Relaxed point defects in Sr2Ta2O7 (Fd-3m)

Each is one defect in a periodic cell, named by the atoms that it adds and removes. Nearby atoms may have rearranged, and its site needn't be the most stable one. Unless it was free, the lattice is the bulk crystal's, which may come from another functional.

Sr in place of one O atom (O55Sr17Ta16, charge -1, atomic moments summing to 0.8 μB), loosely relaxed in r2SCAN:
88
Lattice="0 10.6395 0 -10.6395 0 0 0 0 10.6395" pbc="T T T"
Sr -7.943 2.652 0.014
Sr -2.691 8.036 0.017
Ta -7.898 8.04 0.078
O -1.286 4.064 0.647
O -6.602 9.319 0.776
O -3.805 10.11 1.148
O -1.846 1.41 1.24
O -3.948 3.427 1.219
O -9.298 1.325 1.336
O -9.316 4.634 1.294
O -4.011 6.666 1.342
O -0.684 6.663 1.301
O -7.33 6.648 1.372
O -9.3 8.635 1.377
O -6.642 4.062 1.957
O -1.24 9.322 1.974
Ta -5.205 2.841 2.532
Ta -2.491 0.119 2.552
Sr -10.624 2.722 2.615
Sr -2.611 5.329 2.617
Ta -8.027 5.268 2.658
Ta -0.035 7.934 2.661
Sr -5.467 7.595 2.784
Sr -8.366 10.507 2.774
Sr -5.443 10.53 2.782
O -3.788 1.507 3.213
O -9.352 6.602 3.341
O -6.597 1.91 3.928
O -3.398 9.364 3.927
O -1.234 0.69 3.981
O -8.652 3.916 3.961
O -1.335 3.984 3.968
O -4.593 4.052 4.034
O -1.401 7.311 3.959
O -6.727 5.929 4.065
O -10.007 9.214 4.083
O -6.743 9.236 4.075
O -9.287 1.27 4.657
O -4.049 6.671 4.659
Ta -7.906 2.578 5.248
Ta -2.738 8.05 5.246
Sr -2.684 2.649 5.269
Sr -0.014 5.298 5.311
Ta -5.33 5.284 5.36
Sr -8.054 7.893 5.402
Ta -0.031 10.626 5.359
Sr -5.453 10.512 5.704
O -6.625 3.914 5.981
O -1.402 9.337 5.985
O -7.32 1.28 6.635
O -4.003 1.319 6.634
O -0.674 1.355 6.636
O -9.263 3.3 6.595
O -2.018 6.697 6.598
O -4.049 8.632 6.618
O -3.975 4.652 6.662
O -9.388 6.595 6.706
O -6.036 6.598 6.692
O -9.348 9.954 6.701
O -1.292 4.03 7.264
O -6.714 9.241 7.369
Ta -10.59 2.706 7.919
Ta -2.608 5.381 7.919
Sr -2.616 0.044 7.978
Sr -5.286 2.728 7.963
Sr -7.984 5.314 7.993
Ta -5.323 7.95 8.024
Sr -0.014 7.984 8.009
Ta -8.023 10.637 8.025
O -3.974 6.637 8.644
O -9.299 1.368 8.656
O -6.637 0.706 9.245
O -1.251 2.019 9.247
O -9.943 4.049 9.251
O -6.646 3.99 9.304
O -3.266 4.045 9.251
O -1.298 6.036 9.264
O -4.615 9.253 9.256
O -1.34 9.333 9.315
O -6.649 7.294 9.361
O -8.643 9.341 9.377
O -3.946 1.481 9.884
O -9.283 6.695 10.002
Ta -5.219 0.138 10.482
Ta -2.575 2.732 10.535
Sr -10.612 0.033 10.58
Sr -5.285 5.332 10.571
Ta -10.598 5.367 10.59

Sr in place of one Ta atom (O56Sr17Ta15, charge -3), loosely relaxed in r2SCAN:
88
Lattice="0 10.6395 0 -10.6395 0 0 0 0 10.6395" pbc="T T T"
Ta -5.32 0.001 0
Sr -0.001 0 -0.001
Sr -7.974 2.665 0.017
Ta 0 5.319 0
Ta -7.979 7.979 0
O -1.313 3.974 0.684
O -6.666 9.326 0.683
O -4.024 3.29 1.244
O -7.35 6.615 1.242
O -9.314 1.325 1.324
O -5.996 1.308 1.308
O -1.968 1.338 1.337
O -9.331 4.645 1.308
O -3.991 6.649 1.304
O -0.685 6.667 1.31
O -9.302 8.672 1.336
O -3.973 9.954 1.311
O -6.648 3.993 2.008
O -1.339 9.3 1.966
Sr -2.646 5.321 2.644
Sr -5.322 7.994 2.646
Sr -7.973 0.019 2.664
Ta -2.659 0.001 2.656
Sr -10.62 2.665 2.664
Ta -5.296 2.675 2.674
Ta -7.964 5.345 2.676
Ta 0.001 7.981 2.657
O -4.024 1.242 3.288
O -9.398 6.615 3.287
O -4.375 3.807 3.807
O -6.831 6.263 3.807
O -1.312 0.685 3.973
O -6.643 2.011 3.998
O -8.63 3.997 3.995
O -1.306 3.988 3.989
O -1.24 7.351 4.023
O -9.955 9.327 3.973
O -6.651 9.336 3.989
O -3.289 9.399 4.023
O -3.805 6.834 4.37
O -9.331 1.308 4.641
Ta 0 0.001 5.319
Sr -2.648 2.643 5.321
Ta -7.966 2.673 5.346
Sr -5.316 5.325 5.324
Sr 0 5.319 5.319
Sr -7.995 7.992 5.315
Ta -2.672 7.968 5.291
Sr -5.32 10.638 5.319
O -1.308 9.331 5.997
O -6.833 3.81 6.261
O -7.351 1.245 6.617
O -3.992 1.302 6.648
O -9.398 3.288 6.616
O -2.013 6.641 6.64
O -9.337 6.651 6.649
O -3.997 8.626 6.64
O -0.685 1.312 6.665
O -9.327 9.955 6.664
O -3.804 4.368 6.833
O -6.272 6.838 6.833
O -1.237 4.027 7.351
O -6.613 9.403 7.351
Ta -7.981 -0.001 7.981
Sr -5.321 2.644 7.992
Ta -0.001 2.658 7.98
Sr -7.995 5.32 7.991
Ta -2.674 5.293 7.964
Ta -5.345 7.967 7.964
Sr -0.02 7.974 7.974
Sr -2.667 10.623 7.973
O -3.995 6.645 8.625
O -9.301 1.339 8.672
O -6.668 0.686 9.328
O -1.338 1.968 9.301
O -9.954 3.972 9.328
O -6.651 3.99 9.331
O -1.309 5.995 9.33
O -8.671 9.301 9.3
O -4.645 9.331 9.33
O -1.326 9.314 9.313
O -3.29 4.026 9.399
O -6.615 7.349 9.397
O -3.975 1.314 9.955
O -9.326 6.665 9.954
Ta -2.66 2.66 10.638
Sr -5.32 5.319 10.637
Sr -2.666 7.975 10.621

Ta in place of one O atom (O55Sr16Ta17, charge +1), loosely relaxed in r2SCAN:
88
Lattice="0 10.6395 0 -10.6395 0 0 0 0 10.6395" pbc="T T T"
Ta -7.945 8.019 0.053
O -1.333 3.999 0.662
O -6.607 9.308 0.694
O -3.906 9.939 1.193
O -2.009 1.346 1.319
O -9.364 1.374 1.287
O -4.015 3.364 1.289
O -9.339 4.654 1.336
O -3.978 6.613 1.321
O -0.673 6.629 1.34
O -7.32 6.651 1.359
O -9.304 8.63 1.365
O -6.718 3.994 1.913
O -1.276 9.29 1.986
Ta -5.295 0.184 2.448
Ta -5.311 2.886 2.641
Sr -0.039 2.7 2.651
Ta -8.044 5.313 2.673
Sr -2.611 5.319 2.663
Sr -5.351 7.679 2.704
Ta -0.056 7.957 2.669
Sr -8.388 10.609 2.697
Ta -2.635 10.625 2.667
O -9.309 6.643 3.34
O -3.924 1.441 3.363
O -6.392 9.674 3.623
O -1.281 0.671 4.008
O -6.619 1.982 3.994
O -8.65 3.96 3.982
O -1.314 4.012 4.024
O -6.672 5.966 4.002
O -1.348 7.288 3.997
O -3.307 9.287 4.002
O -4.582 4.02 4.095
O -9.972 9.248 4.051
O -9.311 1.298 4.67
O -4.018 6.65 4.671
Ta -7.955 2.612 5.286
Sr -2.657 2.669 5.326
Sr -10.62 5.33 5.341
Sr -7.946 8.026 5.271
Ta -2.687 7.962 5.334
Ta -0.06 10.63 5.341
Ta -5.332 5.289 5.37
Sr -5.348 10.602 5.61
O -6.662 3.975 5.993
O -1.352 9.301 6.01
O -7.323 1.299 6.644
O -9.305 3.315 6.644
O -9.224 6.742 6.558
O -6.024 6.651 6.644
O -4.021 8.626 6.641
O -3.978 1.34 6.687
O -0.675 1.318 6.671
O -4.003 4.656 6.69
O -1.986 6.642 6.655
O -9.312 9.957 6.657
O -1.32 3.993 7.304
O -6.674 9.296 7.327
Ta -10.623 2.682 7.949
Sr -5.318 2.718 7.98
Sr -7.999 5.343 7.957
Ta -2.651 5.313 7.985
Ta -5.335 7.925 8.003
Sr -10.619 7.959 7.969
Ta -8.044 10.625 7.981
Sr -2.61 10.636 7.977
O -9.34 1.321 8.643
O -4.004 6.608 8.639
O -6.717 0.751 9.297
O -1.333 2 9.304
O -9.979 4.002 9.297
O -6.683 4.017 9.284
O -3.313 3.998 9.306
O -1.317 5.996 9.303
O -6.659 7.309 9.325
O -4.581 9.203 9.269
O -8.642 9.319 9.343
O -1.314 9.274 9.286
O -4.012 1.377 9.927
O -9.3 6.659 9.986
Ta -5.301 0.024 10.391
Sr -0.039 0.007 10.601
Sr -8.038 2.7 10.597
Ta -2.607 2.676 10.631
Sr -5.317 5.316 10.586
Ta -10.618 5.355 10.615
Sr -2.657 7.969 10.626

Ta in place of one O atom (O55Sr16Ta17, charge +3), loosely relaxed in r2SCAN:
88
Lattice="0 10.6395 0 -10.6395 0 0 0 0 10.6395" pbc="T T T"
Ta -7.919 8.035 0.078
O -1.334 4.03 0.675
O -6.529 9.356 0.784
O -9.351 1.391 1.291
O -4.027 3.288 1.33
O -9.332 4.672 1.338
O -3.976 6.609 1.325
O -0.662 6.656 1.347
O -3.866 9.983 1.288
O -1.969 1.367 1.357
O -7.301 6.634 1.37
O -9.263 8.635 1.401
O -6.714 3.931 1.91
O -1.226 9.328 1.97
Ta -5.399 10.634 2.269
Ta -2.418 0.001 2.649
Sr -0.012 2.766 2.641
Ta -5.37 2.821 2.659
Ta -8.025 5.295 2.67
Sr -2.616 5.307 2.667
Sr -5.345 7.61 2.741
Ta -10.635 7.902 2.704
Sr -8.49 0.011 2.776
O -4.09 1.139 3.27
O -9.286 6.641 3.36
O -6.47 9.658 3.555
O -3.307 9.279 3.927
O -1.299 0.71 4.018
O -6.677 2.024 4.006
O -8.667 3.971 3.985
O -1.329 4.002 4.039
O -6.653 5.909 3.994
O -1.343 7.296 3.983
O -4.605 3.915 4.084
O -10.027 9.262 4.07
O -9.354 1.309 4.718
O -4.011 6.611 4.665
Ta -7.995 2.638 5.318
Sr -7.932 8.011 5.277
Ta -2.716 7.982 5.288
Sr -2.648 2.665 5.362
Sr -10.636 5.329 5.362
Ta -5.322 5.254 5.379
Ta -0.046 10.618 5.422
Sr -5.358 10.619 5.54
O -6.668 3.976 6.01
O -1.384 9.316 5.997
O -7.339 1.295 6.637
O -6.016 6.64 6.632
O -1.998 6.659 6.642
O -9.227 6.756 6.561
O -4.045 8.624 6.602
O -4.005 1.321 6.673
O -0.693 1.317 6.692
O -9.322 3.342 6.666
O -3.994 4.647 6.683
O -9.331 9.937 6.679
O -1.334 3.995 7.312
O -6.664 9.314 7.333
Ta -10.635 2.698 7.974
Sr -5.31 2.752 7.951
Sr -8.002 5.359 7.969
Ta -2.631 5.351 7.964
Sr -10.635 7.95 7.981
Ta -5.333 7.91 7.974
Ta -8.04 10.633 7.968
Sr -2.606 10.635 7.963
O -9.344 1.323 8.626
O -4.005 6.619 8.626
O -6.73 0.823 9.287
O -1.322 2.018 9.334
O -9.982 4.024 9.306
O -6.676 4.025 9.28
O -3.304 4.025 9.329
O -1.305 6.012 9.298
O -6.641 7.347 9.342
O -4.554 9.2 9.274
O -1.313 9.287 9.298
O -8.582 9.354 9.38
O -3.975 1.388 9.894
O -9.277 6.695 10.022
Ta -5.286 0.069 10.217
Sr -10.631 0.022 10.562
Sr -8.065 2.727 10.565
Ta -2.608 2.738 10.625
Sr -5.309 5.315 10.583
Ta -10.607 5.385 10.614
Sr -2.652 7.968 10.634

Ta in place of one O atom (O55Sr16Ta17, charge +5), loosely relaxed in r2SCAN:
88
Lattice="0 10.6395 0 -10.6395 0 0 0 0 10.6395" pbc="T T T"
O -1.321 3.98 0.685
O -6.527 10.01 1.058
O -1.982 1.333 1.326
O -9.345 1.386 1.283
O -3.992 3.337 1.283
O -9.309 4.698 1.301
O -0.663 6.622 1.319
O -3.992 6.65 1.346
O -7.324 6.729 1.377
O -9.327 8.605 1.353
O -4.066 10.113 1.425
O -6.674 4.026 1.853
O -1.306 9.292 1.965
Ta -5.505 0.177 2.604
Ta -5.328 2.961 2.593
Ta -2.433 0.019 2.665
Sr -10.625 2.734 2.654
Ta -8.037 5.336 2.671
Sr -2.61 5.324 2.661
Ta -0.05 7.888 2.689
Sr -8.513 10.563 2.709
Sr -5.339 7.664 2.766
O -4.018 1.241 3.336
O -9.327 6.622 3.354
O -6.581 1.757 3.697
O -6.469 9.665 3.776
O -8.576 3.911 3.92
O -1.28 0.697 4.003
O -4.578 3.977 4.033
O -1.322 4.001 4.008
O -6.665 5.933 3.996
O -1.385 7.288 3.972
O -10.05 9.228 4.05
O -3.34 9.318 3.961
O -9.316 1.263 4.669
O -4.04 6.638 4.68
Ta -8.016 2.593 5.306
Sr -2.646 2.657 5.32
Sr -0.014 5.328 5.34
Sr -7.945 8.012 5.292
Ta -2.721 7.991 5.297
Ta -5.322 5.273 5.372
Ta -0.024 10.586 5.399
Sr -5.303 10.571 5.729
O -6.619 3.886 5.902
O -1.378 9.308 5.992
O -7.311 1.26 6.595
O -9.274 3.28 6.589
O -9.235 6.726 6.562
O -2.003 6.652 6.634
O -0.658 1.31 6.663
O -3.942 1.357 6.726
O -4.002 4.657 6.675
O -6.04 6.604 6.675
O -4.035 8.6 6.662
O -9.315 9.926 6.678
O -1.304 3.995 7.297
O -6.667 9.273 7.37
Sr -8.022 5.277 7.907
Ta -2.625 5.336 7.944
Sr -0.042 7.932 7.928
Ta -0.006 2.661 7.959
Sr -5.296 2.763 7.961
Ta -5.345 7.871 7.979
Ta -8.024 10.623 7.967
Sr -2.553 10.637 7.971
O -9.295 1.335 8.612
O -3.998 6.626 8.644
O -6.612 0.769 9.245
O -1.3 1.999 9.303
O -9.976 3.998 9.279
O -6.669 4.041 9.286
O -3.28 3.993 9.308
O -1.322 5.985 9.302
O -4.591 9.279 9.306
O -1.299 9.268 9.314
O -6.616 7.404 9.424
O -8.559 9.365 9.406
O -3.954 1.363 9.917
O -9.323 6.645 9.904
Ta -5.257 0.047 10.321
Sr -10.62 0.02 10.561
Sr -8.05 2.718 10.567
Ta -2.624 2.687 10.588
Ta -0.055 5.26 10.63
Sr -5.301 5.362 10.567
Ta -8.137 7.862 10.612
Sr -2.63 7.939 10.631

Ta in place of one O atom (O55Sr16Ta17, charge +7), loosely relaxed in r2SCAN:
88
Lattice="0 10.6395 0 -10.6395 0 0 0 0 10.6395" pbc="T T T"
O -1.37 4.007 0.69
O -6.369 10.252 1.19
O -9.327 1.352 1.309
O -1.916 1.374 1.269
O -4.027 3.325 1.26
O -9.326 4.664 1.306
O -3.958 6.594 1.288
O -0.636 6.639 1.324
O -3.935 10.118 1.295
O -7.361 6.654 1.36
O -9.264 8.6 1.386
O -1.229 9.316 1.929
O -6.617 3.992 1.968
Ta -2.316 0.065 2.584
Sr -10.608 2.726 2.655
Ta -5.182 3.004 2.71
Ta -8.063 5.27 2.674
Sr -2.547 5.378 2.668
Sr -5.388 7.465 2.696
Ta -10.637 7.905 2.701
Sr -8.395 10.591 2.724
Ta -5.245 10.528 2.798
O -3.916 1.375 3.142
O -6.348 1.497 3.269
O -9.343 6.587 3.37
O -6.336 9.456 3.82
O -3.596 9.521 3.788
O -8.586 3.861 3.947
O -1.444 7.391 3.936
O -1.234 0.718 3.975
O -1.31 4 4.004
O -4.522 4.078 4.027
O -6.705 5.898 4.031
O -10.006 9.236 4.059
O -9.275 1.272 4.695
O -4.097 6.681 4.68
Sr -2.601 2.66 5.343
Sr -7.979 7.99 5.308
Ta -2.754 7.986 5.316
Ta -5.377 5.326 5.423
Sr -0.06 5.368 5.352
Ta -10.638 10.595 5.395
Ta -8.158 2.678 5.472
Sr -5.405 10.598 5.83
O -6.607 3.841 5.863
O -1.444 9.36 5.912
O -7.364 1.29 6.639
O -9.26 6.713 6.581
O -2.069 6.706 6.591
O -4.096 8.621 6.624
O -0.641 1.332 6.657
O -3.961 1.362 6.694
O -9.345 3.402 6.668
O -4.017 4.671 6.661
O -6.099 6.592 6.705
O -9.345 9.926 6.708
O -1.337 4.008 7.308
O -6.71 9.258 7.397
Sr -0.068 7.943 7.92
Sr -2.55 10.633 7.924
Ta -0.086 2.658 8.022
Sr -5.315 2.756 7.956
Sr -8.07 5.308 7.978
Ta -2.665 5.339 7.957
Ta -5.377 7.88 7.978
Ta -8.06 10.622 8.027
O -9.327 1.345 8.633
O -4.021 6.631 8.622
O -4.542 9.259 9.244
O -6.602 0.688 9.276
O -1.367 1.978 9.291
O -10.017 3.974 9.321
O -6.697 4.011 9.281
O -3.308 4.005 9.293
O -1.342 5.985 9.289
O -1.309 9.293 9.296
O -8.578 9.349 9.442
O -6.615 7.422 9.456
O -9.358 6.62 9.873
O -4.007 1.393 9.951
Ta -5.172 10.616 10.298
Sr -5.317 5.332 10.542
Sr -10.605 0.003 10.569
Sr -8.068 2.707 10.582
Ta -2.637 2.722 10.586
Ta -0.088 5.273 10.636
Ta -8.175 7.807 10.605
Sr -2.605 7.954 10.632

Ta in place of one O atom (O55Sr16Ta17, charge -1), loosely relaxed in r2SCAN:
88
Lattice="0 10.6395 0 -10.6395 0 0 0 0 10.6395" pbc="T T T"
Ta -7.877 8.059 0.094
O -1.316 4.056 0.679
O -6.545 9.282 0.832
O -3.826 9.852 1.077
O -9.373 1.377 1.308
O -1.965 1.408 1.329
O -3.977 3.357 1.292
O -9.333 4.637 1.321
O -7.291 6.604 1.345
O -3.972 6.615 1.32
O -0.665 6.66 1.322
O -9.268 8.66 1.382
O -6.713 3.906 1.952
O -1.258 9.314 2.003
Ta -5.324 10.582 2.333
Ta -2.682 0.057 2.553
Ta -5.33 2.528 2.574
Sr -0.045 2.72 2.648
Ta -7.998 5.238 2.649
Sr -2.651 5.283 2.666
Sr -5.373 7.613 2.739
Ta -0.031 7.97 2.671
Sr -8.354 0.031 2.769
O -9.29 6.634 3.305
O -4.076 1.227 3.591
O -6.471 9.57 3.727
O -3.328 9.224 3.902
O -1.322 0.672 4.003
O -8.699 3.979 4.001
O -1.334 4.002 4.039
O -6.68 5.944 4.01
O -1.328 7.28 3.991
O -6.688 2.077 4.074
O -4.623 3.966 4.054
O -9.962 9.255 4.073
O -9.369 1.332 4.693
O -4.006 6.614 4.654
Ta -0.095 0.009 5.323
Ta -7.984 2.636 5.319
Sr -2.692 2.641 5.31
Ta -5.32 5.205 5.309
Sr -10.618 5.343 5.32
Sr -7.931 8.009 5.259
Ta -2.722 7.998 5.256
Sr -5.361 0.033 5.546
O -1.382 9.311 5.995
O -6.683 4.006 6.061
O -9.238 6.738 6.574
O -6.001 6.653 6.63
O -1.984 6.661 6.631
O -4.034 8.648 6.588
O -7.332 1.325 6.672
O -0.693 1.329 6.685
O -3.982 1.357 6.729
O -9.336 3.372 6.681
O -3.99 4.643 6.676
O -9.338 9.979 6.683
O -1.337 4 7.308
O -6.693 9.303 7.294
Ta -2.638 5.366 7.936
Sr -2.609 0.009 7.982
Sr -5.317 2.747 7.981
Ta -0.002 2.689 7.971
Sr -7.979 5.364 7.962
Ta -5.339 7.945 7.959
Sr -10.612 7.986 7.957
Ta -8.036 10.634 7.988
O -3.993 6.638 8.625
O -9.334 1.337 8.657
O -4.588 9.254 9.206
O -6.691 0.747 9.302
O -1.306 2.021 9.327
O -9.97 4.024 9.303
O -6.691 4.021 9.31
O -3.312 4.063 9.316
O -1.293 6.015 9.275
O -6.639 7.344 9.332
O -1.301 9.284 9.292
O -8.602 9.342 9.377
O -3.939 1.457 9.839
O -9.272 6.69 10.011
Ta -5.194 0.118 10.384
Sr -0.037 0.013 10.626
Sr -8.037 2.678 10.606
Ta -2.628 2.779 10.633
Sr -5.317 5.289 10.631
Ta -10.589 5.394 10.606
Sr -2.655 7.946 10.603

Ta in place of one O atom (O55Sr16Ta17, charge +2, atomic moments summing to 0.8 μB), loosely relaxed in r2SCAN:
88
Lattice="0 10.6395 0 -10.6395 0 0 0 0 10.6395" pbc="T T T"
Ta -7.947 8.031 0.066
O -1.323 3.998 0.66
O -6.61 9.377 0.724
O -3.963 9.945 1.209
O -2.03 1.34 1.322
O -9.343 1.368 1.293
O -4.016 3.361 1.292
O -9.328 4.658 1.333
O -3.974 6.615 1.322
O -0.666 6.633 1.336
O -7.317 6.674 1.377
O -9.307 8.638 1.369
O -6.698 4.013 1.912
O -1.298 9.287 1.986
Ta -5.318 0.16 2.472
Sr -0.036 2.691 2.648
Ta -5.312 2.923 2.64
Ta -8.059 5.332 2.681
Sr -2.588 5.325 2.651
Sr -5.342 7.641 2.728
Ta -0.068 7.965 2.669
Sr -8.376 10.599 2.708
Ta -2.65 10.616 2.677
O -9.316 6.646 3.348
O -3.978 1.427 3.355
O -6.355 9.659 3.641
O -6.624 1.949 3.928
O -1.303 0.672 4.011
O -8.641 3.955 3.973
O -1.315 4.004 4.02
O -6.679 5.959 4.015
O -1.349 7.283 3.998
O -9.981 9.252 4.047
O -3.301 9.277 4.012
O -4.589 4.037 4.05
O -9.315 1.294 4.663
O -4.021 6.642 4.683
Ta -7.956 2.599 5.273
Sr -2.659 2.669 5.322
Sr -10.625 5.324 5.346
Sr -7.962 8.028 5.269
Ta -2.68 7.954 5.342
Ta -0.072 10.63 5.332
Ta -5.335 5.294 5.382
Sr -5.341 10.581 5.65
O -6.643 3.948 5.969
O -1.352 9.3 6.014
O -7.322 1.283 6.623
O -9.292 3.303 6.628
O -9.225 6.738 6.564
O -4.024 8.614 6.647
O -3.973 1.339 6.686
O -0.668 1.322 6.668
O -4.006 4.657 6.685
O -6.039 6.642 6.653
O -1.982 6.637 6.661
O -9.321 9.948 6.653
O -1.32 3.99 7.304
O -6.681 9.283 7.332
Ta -10.614 2.684 7.943
Sr -2.586 0.008 7.972
Sr -5.311 2.724 7.972
Sr -8.006 5.333 7.966
Ta -2.642 5.31 7.989
Ta -5.338 7.913 7.994
Sr -10.626 7.956 7.976
Ta -8.061 10.617 7.961
O -9.329 1.325 8.64
O -4.006 6.615 8.639
O -4.586 9.25 9.247
O -6.696 0.749 9.276
O -1.322 2.001 9.305
O -9.973 4.011 9.288
O -6.676 4.016 9.285
O -3.312 3.996 9.308
O -1.316 5.996 9.307
O -8.631 9.328 9.348
O -1.314 9.279 9.296
O -6.639 7.334 9.352
O -4.012 1.372 9.928
O -9.287 6.675 10
Ta -5.302 0.023 10.354
Sr -0.035 0.01 10.61
Sr -8.048 2.71 10.585
Ta -2.589 2.676 10.63
Sr -5.311 5.324 10.58
Ta -10.608 5.361 10.613
Sr -2.659 7.973 10.626

Ta in place of one O atom (O55Sr16Ta17, charge +4, atomic moments summing to 0.8 μB), loosely relaxed in r2SCAN:
88
Lattice="0 10.6395 0 -10.6395 0 0 0 0 10.6395" pbc="T T T"
Ta -7.974 7.993 0.058
O -1.33 4.03 0.677
O -6.517 9.487 0.827
O -9.35 1.396 1.293
O -4.031 3.271 1.334
O -9.318 4.68 1.327
O -3.963 6.607 1.319
O -0.648 6.66 1.341
O -3.884 9.971 1.266
O -1.986 1.361 1.358
O -7.297 6.662 1.38
O -9.26 8.643 1.405
O -6.693 3.941 1.921
O -1.227 9.33 1.961
Ta -5.408 10.539 2.315
Sr -0.011 2.76 2.647
Ta -2.41 10.627 2.646
Ta -5.368 2.826 2.676
Ta -8.03 5.299 2.677
Sr -2.6 5.307 2.663
Ta -10.63 7.907 2.707
Sr -8.473 0.019 2.768
Sr -5.326 7.553 2.767
O -4.155 1.119 3.248
O -9.288 6.641 3.363
O -6.453 9.616 3.611
O -3.333 9.281 3.9
O -1.322 0.709 4.018
O -6.683 1.997 3.972
O -4.613 3.924 4.05
O -8.662 3.967 3.975
O -1.326 4.003 4.039
O -6.657 5.898 4.006
O -1.35 7.305 3.974
O -10.028 9.27 4.062
O -9.361 1.312 4.706
O -4.011 6.601 4.676
Ta -8.001 2.632 5.315
Sr -7.948 8.009 5.287
Ta -2.713 7.983 5.287
Sr -2.635 2.678 5.373
Sr -10.637 5.332 5.361
Ta -5.329 5.26 5.394
Ta -0.043 10.621 5.415
Sr -5.359 10.631 5.583
O -6.657 3.955 5.997
O -1.394 9.322 5.983
O -7.347 1.287 6.626
O -6.029 6.63 6.643
O -9.232 6.75 6.57
O -2.005 6.668 6.637
O -4.055 8.622 6.593
O -3.993 1.335 6.682
O -0.685 1.324 6.688
O -9.316 3.337 6.655
O -3.995 4.646 6.682
O -9.339 9.938 6.68
O -1.33 4.002 7.315
O -6.675 9.301 7.328
Sr -2.585 0.006 7.957
Ta -10.634 2.698 7.975
Sr -5.31 2.757 7.958
Sr -8.013 5.343 7.962
Ta -2.629 5.355 7.965
Ta -5.339 7.91 7.956
Sr -0.004 7.955 7.972
Ta -8.044 10.632 7.964
O -9.33 1.331 8.627
O -4.005 6.635 8.62
O -4.547 9.255 9.234
O -6.683 0.802 9.257
O -1.32 2.026 9.335
O -9.979 4.03 9.304
O -6.676 4.032 9.283
O -3.299 4.03 9.334
O -1.303 6.011 9.299
O -1.309 9.293 9.299
O -6.613 7.385 9.373
O -8.573 9.364 9.391
O -3.977 1.386 9.903
O -9.27 6.705 10.021
Ta -5.27 0.049 10.227
Sr -10.626 0.027 10.561
Sr -8.06 2.727 10.564
Ta -2.616 2.732 10.622
Sr -5.307 5.325 10.578
Ta -10.631 5.357 10.625
Sr -2.642 7.965 10.626

Ta in place of one O atom (O55Sr16Ta17, charge +6, atomic moments summing to 0.6 μB), loosely relaxed in r2SCAN:
88
Lattice="0 10.6395 0 -10.6395 0 0 0 0 10.6395" pbc="T T T"
Sr -2.619 7.979 0.001
O -1.357 4.006 0.677
O -6.401 9.97 1.171
O -9.309 1.354 1.305
O -1.923 1.376 1.28
O -4.006 3.352 1.257
O -9.327 4.668 1.304
O -3.965 6.612 1.291
O -0.646 6.641 1.322
O -3.907 10.098 1.289
O -7.351 6.648 1.359
O -9.277 8.598 1.384
O -6.638 3.972 1.942
O -1.224 9.324 1.945
Ta -2.344 0.06 2.602
Sr -10.605 2.723 2.648
Ta -5.221 2.925 2.658
Ta -8.051 5.268 2.669
Sr -2.575 5.356 2.655
Sr -5.399 7.508 2.701
Ta -0.004 7.903 2.7
Sr -8.388 10.572 2.726
Ta -5.268 10.576 2.734
O -3.897 1.374 3.205
O -6.397 1.499 3.379
O -9.341 6.585 3.361
O -6.358 9.491 3.812
O -3.595 9.516 3.786
O -8.586 3.865 3.948
O -1.445 7.383 3.937
O -1.221 0.712 3.973
O -4.568 4.031 4.006
O -1.304 4.007 3.997
O -6.702 5.9 4.021
O -10.005 9.229 4.067
O -9.277 1.27 4.697
O -4.085 6.673 4.666
Sr -2.618 2.657 5.318
Sr -0.051 5.37 5.349
Sr -7.955 8 5.297
Ta -2.753 7.983 5.314
Ta -5.361 5.309 5.399
Ta -0.002 10.596 5.397
Ta -8.141 2.669 5.458
Sr -5.396 10.599 5.797
O -6.613 3.855 5.883
O -1.444 9.36 5.916
O -7.351 1.296 6.648
O -9.255 6.726 6.57
O -2.066 6.708 6.589
O -4.084 8.63 6.627
O -0.646 1.333 6.656
O -3.961 1.368 6.69
O -9.334 3.389 6.656
O -4.009 4.672 6.654
O -6.067 6.604 6.692
O -9.339 9.935 6.712
O -1.33 4.016 7.299
O -6.702 9.274 7.397
Sr -2.573 0.005 7.946
Sr -0.054 7.946 7.923
Ta -0.084 2.659 8.02
Sr -5.307 2.751 7.969
Sr -8.057 5.327 7.964
Ta -2.658 5.335 7.961
Ta -5.362 7.897 7.989
Ta -8.049 10.628 8.031
O -9.327 1.352 8.629
O -4.009 6.642 8.624
O -6.635 0.714 9.321
O -1.357 1.984 9.292
O -10.009 3.99 9.306
O -6.692 4.027 9.272
O -3.299 4.011 9.287
O -1.332 5.997 9.282
O -4.575 9.288 9.271
O -1.303 9.298 9.292
O -6.616 7.409 9.439
O -8.583 9.349 9.433
O -4.001 1.399 9.943
O -9.338 6.637 9.897
Ta -5.217 0.004 10.374
Sr -5.308 5.329 10.548
Sr -10.605 0.01 10.575
Sr -8.067 2.721 10.575
Ta -2.658 2.704 10.597
Ta -0.085 5.276 10.638
Ta -8.147 7.832 10.622
